Relaxed crystal structures

AgAu8 (I4/mmm), relaxed in r2SCAN:
{"group": "I4/mmm", "cell": {"a": 8.73, "c": 4.131}, "sites": [["Ag", "2a", 0, 0, 0], ["Au", "8h", 0.3341, 0.3341, 0], ["Au", "8i", 0.3326, 0, 0]]}

Cu3Au4 (I4/mmm), relaxed in r2SCAN:
{"group": "I4/mmm", "cell": {"a": 2.866, "c": 25.519}, "sites": [["Cu", "2a", 0, 0, 0], ["Cu", "4e", 0, 0, 0.1388], ["Au", "4e", 0, 0, 0.4306], ["Au", "4e", 0, 0, 0.2927]]}

K3Au4 (Cmcm), relaxed in r2SCAN:
{"group": "Cmcm", "cell": {"a": 4.885, "b": 11.336, "c": 14.588}, "sites": [["K", "4c", 0, 0.0282, 0.25], ["K", "8f", 0, 0.2678, 0.6014], ["Au", "4a", 0, 0, 0], ["Au", "4c", 0, 0.3408, 0.25], ["Au", "8f", 0, 0.438, 0.0816]]}

K3Au4 (Immm), relaxed in r2SCAN:
{"group": "Immm", "cell": {"a": 4.638, "b": 19.356, "c": 4.78}, "sites": [["K", "2c", 0.5, 0.5, 0], ["K", "4g", 0, 0.1876, 0], ["Au", "4g", 0, 0.3644, 0], ["Au", "4h", 0, 0.4314, 0.5]]}

CuAu7 (Fm-3m), relaxed in r2SCAN:
{"group": "Fm-3m", "cell": {"a": 8.156}, "sites": [["Cu", "4a", 0, 0, 0], ["Au", "4b", 0.5, 0.5, 0.5], ["Au", "24d", 0, 0.25, 0.25]]}

CuAu8 (I4/mmm), relaxed in r2SCAN:
{"group": "I4/mmm", "cell": {"a": 8.678, "c": 4.049}, "sites": [["Cu", "2a", 0, 0, 0], ["Au", "8h", 0.3382, 0.3382, 0], ["Au", "8i", 0.3289, 0, 0]]}
